Relaxed crystal structures

RbPt4Si4 (I4/m), relaxed in r2SCAN:
{"group": "I4/m", "cell": {"a": 8.491, "c": 4.588}, "sites": [["Rb", "2a", 0, 0, 0], ["Pt", "8h", 0.1809, 0.3329, 0], ["Si", "8h", 0.1169, 0.6112, 0]]}

Pt8Si (Cmmm), relaxed in r2SCAN:
{"group": "Cmmm", "cell": {"a": 3.894, "b": 18.189, "c": 3.91}, "sites": [["Si", "2a", 0, 0, 0], ["Pt", "4i", 0, 0.4203, 0], ["Pt", "4i", 0, 0.1943, 0], ["Pt", "4j", 0, 0.0804, 0.5], ["Pt", "4j", 0, 0.3045, 0.5]]}

Pt8Si (I4/mmm), relaxed in r2SCAN:
{"group": "I4/mmm", "cell": {"a": 8.274, "c": 3.926}, "sites": [["Si", "2a", 0, 0, 0], ["Pt", "8h", 0.3383, 0.3383, 0], ["Pt", "8i", 0.3275, 0, 0]]}

Pt6Si (P4/mmm), relaxed in r2SCAN:
{"group": "P4/mmm", "cell": {"a": 3.905, "c": 7.072}, "sites": [["Si", "1a", 0, 0, 0], ["Pt", "4i", 0, 0.5, 0.205], ["Pt", "1b", 0, 0, 0.5], ["Pt", "1d", 0.5, 0.5, 0.5]]}

RbPt2 (Fd-3m), relaxed in r2SCAN:
{"group": "Fd-3m", "origin": 2, "cell": {"a": 7.893}, "sites": [["Rb", "8b", 0.375, 0.375, 0.375], ["Pt", "16c", 0, 0, 0]]}

Pt9Si (Cmmm), relaxed in r2SCAN:
{"group": "Cmmm", "cell": {"a": 3.93, "b": 11.483, "c": 6.942}, "sites": [["Si", "2a", 0, 0, 0], ["Pt", "4l", 0, 0.5, 0.2044], ["Pt", "8n", 0, 0.172, 0.1981], ["Pt", "2d", 0, 0, 0.5], ["Pt", "4j", 0, 0.3323, 0.5]]}

Pt8Si (Cmmm), relaxed in PBEsol:
{"group": "Cmmm", "cell": {"a": 3.885, "b": 18.014, "c": 3.897}, "sites": [["Si", "2a", 0, 0, 0], ["Pt", "4i", 0, 0.4197, 0], ["Pt", "4i", 0, 0.1946, 0], ["Pt", "4j", 0, 0.0811, 0.5], ["Pt", "4j", 0, 0.3045, 0.5]]}
